Relaxed surfaces of Mg2AgAlS4 (I-4)

Miller indices refer to the conventional cell with roughly a = 5.6 Å, c = 11.1 Å. A slab's termination, or an adsorbate's site, needn't be the most stable one. Unless it was free, the lattice is the bulk crystal's, which may come from another functional.

A (102) slab (6 Ag, 6 Al, 12 Mg and 24 S atoms), relaxed in r2SCAN with the first 16 atoms held:
48
Lattice="5.5745 0 0 0 15.8802 0 0 0 24.5972" pbc="T T F"
S 1.358 4.072 11.17
Mg 2.787 2.07 11.341
Mg 2.787 6.04 11.341
Al 2.787 10.01 11.341
Ag 2.787 13.98 11.341
S 1.259 0.137 11.443
S 1.528 8.127 11.392
S 1.429 11.823 11.361
S 4.145 10.055 13.154
Al 0 0.113 13.326
S 4.216 1.926 13.346
Ag 0 4.083 13.326
Mg 0 8.053 13.326
Mg 0 12.023 13.326
S 4.047 6.12 13.428
S 4.315 14.11 13.377
S 1.498 7.991 6.886
S 1.473 15.707 7.341
S 1.065 4.105 7.363
S 1.463 12.033 7.409
Mg 2.472 6.003 7.702
Mg 2.533 9.879 7.71
Ag 2.383 2.091 7.843
Al 2.453 13.907 7.992
Ag 0.31 7.953 9.079
S 4.26 13.958 9.24
Mg 0.054 0.157 9.288
Al 0.006 4.066 9.307
S 4.314 2.174 9.424
S 4.254 5.926 9.391
Mg 5.558 11.882 9.374
S 4.115 9.94 9.507
S 1.353 0.141 15.137
S 1.569 4.206 15.338
Al 2.781 6.101 15.315
S 1.494 7.987 15.291
Mg 2.861 2.069 15.433
S 1.307 11.997 15.392
Mg 2.776 14.061 15.364
Ag 3.076 10.061 15.517
Mg 5.254 4.081 16.846
Al 5.179 11.995 16.82
Ag 5.088 0.097 16.9
Mg 5.333 8.107 16.919
S 4.019 6.151 17.197
S 4.082 13.76 17.393
S 4.044 2.212 17.486
S 4.406 10.143 17.672

A (110) slab (6 Ag, 6 Al, 12 Mg and 24 S atoms), relaxed in r2SCAN with the first 24 atoms held:
48
Lattice="7.8836 0 0 0 11.3084 0 0 0 26.2254" pbc="T T F"
S 7.814 4.349 11.022
S 3.872 10.003 11.022
Ag 1.971 2.827 11.142
Mg 5.913 2.827 11.142
Mg 1.971 8.481 11.142
Ag 5.913 8.481 11.142
S 4.012 4.349 11.262
S 0.07 10.003 11.262
S 6.033 1.305 13.043
S 2.091 6.959 13.043
Al 0 0 13.113
Mg 3.942 0 13.113
Mg 0 5.654 13.113
Al 3.942 5.654 13.113
S 1.851 1.305 13.182
S 5.793 6.959 13.182
S 3.872 4.349 14.963
S 7.814 10.003 14.963
Mg 1.971 2.827 15.084
Ag 5.913 2.827 15.084
Ag 1.971 8.481 15.084
Mg 5.913 8.481 15.084
S 0.07 4.349 15.204
S 4.012 10.003 15.204
S 4.211 10.282 7.112
S 0.078 4.615 7.16
Mg 1.398 2.924 7.792
Ag 2.868 8.544 7.861
S 6.208 7.163 8.969
Al 4.046 11.222 9.04
S 2.01 1.153 9.135
S 5.724 1.474 9.143
Al 7.845 5.668 9.089
S 1.955 6.889 9.292
Mg 7.687 0.195 9.453
Mg 4.228 6.131 9.641
Mg 7.598 0.477 16.584
Mg 4.138 5.849 16.773
S 1.987 1.235 16.933
Al 3.98 0.014 17.136
S 1.932 6.807 17.09
S 6.102 7.129 17.083
Al 7.779 5.568 17.185
S 5.617 1.509 17.256
Ag 1.074 2.889 18.365
Mg 2.544 8.578 18.433
S 7.615 4.628 19.113
S 3.864 10.269 19.065

A (112) slab (4 Ag, 4 Al, 8 Mg and 16 S atoms), relaxed in r2SCAN with the first 12 atoms held:
32
Lattice="6.8926 0 0 0 7.8836 0 0 0 27.1691" pbc="T T F"
Al 4.638 0 11.237
Mg 1.192 1.971 11.237
Mg 4.638 3.942 11.237
Ag 1.192 5.913 11.237
S 4.651 7.814 13.502
S 1.353 2.091 13.667
S 4.513 4.012 13.699
S 1.273 5.793 13.782
Mg 2.384 0 14.471
Ag 5.83 1.971 14.471
Al 2.384 3.942 14.471
Mg 5.83 5.913 14.471
S 6.086 2.162 7.012
S 2.22 4.06 7.108
S 5.996 5.849 7.167
Ag 3.867 2.467 8.033
Al 0.162 3.964 7.959
Mg 3.831 5.465 8.046
Mg 6.453 0.115 8.108
S 0.015 3.877 10.267
S 3.612 6.044 10.393
S 6.767 0.067 10.506
S 3.52 1.827 10.498
S 2.376 3.886 16.707
S 2.246 7.756 16.81
S 5.526 1.828 17.021
Ag 3.828 5.84 17.207
S 6.215 6.055 17.307
Al 0.223 0.344 17.757
Mg 3.123 1.845 17.815
Mg 0.179 3.613 17.812
S 1.106 1.773 19.319

A (103) slab (4 Ag, 4 Al, 8 Mg and 16 S atoms), relaxed in r2SCAN with the first 12 atoms held:
32
Lattice="5.5745 0 0 -2.7873 10.094 0 0 0 26.4855" pbc="T T F"
Mg 2.787 0.858 11.103
S 1.358 2.855 11.329
Mg 2.787 4.751 11.884
S 1.528 6.787 12.344
Al 2.787 8.643 12.665
S 4.216 0.324 13.04
Ag 0 2.442 13.445
S 4.047 4.419 13.945
Mg 0 6.334 14.226
S -1.429 8.331 14.451
Mg 2.787 0.133 15.006
S 1.528 2.169 15.467
S 0.92 3.637 7.527
S 1.384 7.506 7.867
Ag 2.681 2.169 7.984
Mg 2.361 5.427 8.311
Mg 2.566 9.078 9.064
S 4.409 1.213 9.252
Al 0 3.186 9.529
S -1.371 4.974 9.886
Ag 0.302 7.058 10.103
S -1.434 8.961 10.833
Al 2.811 3.988 15.834
S 1.515 5.854 16.109
Ag 3.025 7.859 16.832
S 1.317 9.804 16.996
Mg -0.028 1.736 17.472
S 4.072 3.706 17.647
Mg -0.187 5.68 17.797
Al -0.396 9.59 18.441
S -1.11 7.563 18.871
S 1.415 1.184 19.272

A (110) slab (6 Ag, 6 Al, 12 Mg and 24 S atoms), relaxed in r2SCAN:
48
Lattice="7.8836 0 0 0 11.3084 0 0 0 26.365" pbc="T T F"
S 2.093 6.784 6.894
S 5.752 7.026 7.264
Al 3.884 6.114 7.866
Mg 0.089 6.777 8.21
Ag 2.406 8.293 8.979
S 0.075 9.378 9.102
S 3.922 4.336 9.247
Mg 5.747 8.571 9.206
S 4.005 10.152 9.152
S 0.026 4.508 9.383
Mg 1.927 3.124 9.717
Ag 5.983 3.017 9.798
S 2.008 1.145 11.034
Mg 0.011 10.897 10.961
Al 3.923 11.167 11.082
S 5.993 6.943 11.19
S 5.855 1.09 11.27
S 1.872 6.856 11.279
Mg 3.976 5.61 11.417
Al 7.839 5.643 11.357
Ag 1.972 2.713 13.047
S 3.846 9.862 12.969
S 7.812 4.242 13.111
Mg 5.942 2.68 13.171
Mg 1.942 8.335 13.194
Ag 5.912 8.367 13.318
S 0.072 9.896 13.254
S 4.038 4.208 13.396
Mg 3.908 11.264 14.948
Al 0.045 11.297 15.008
S 6.012 1.202 15.086
S 2.029 6.744 15.095
S 1.891 1.289 15.175
Al 3.961 5.513 15.283
S 5.876 6.799 15.331
Mg 7.872 5.243 15.404
Ag 1.901 8.671 16.567
Mg 5.957 8.778 16.648
S 7.857 10.162 16.982
S 3.961 9.99 17.118
Mg 2.136 2.917 17.159
S 3.878 4.497 17.213
S 7.808 3.724 17.263
Ag 5.478 2.639 17.386
Mg 7.794 1.123 18.155
Al 4 0.46 18.499
S 2.132 1.372 19.101
S 5.79 1.129 19.471
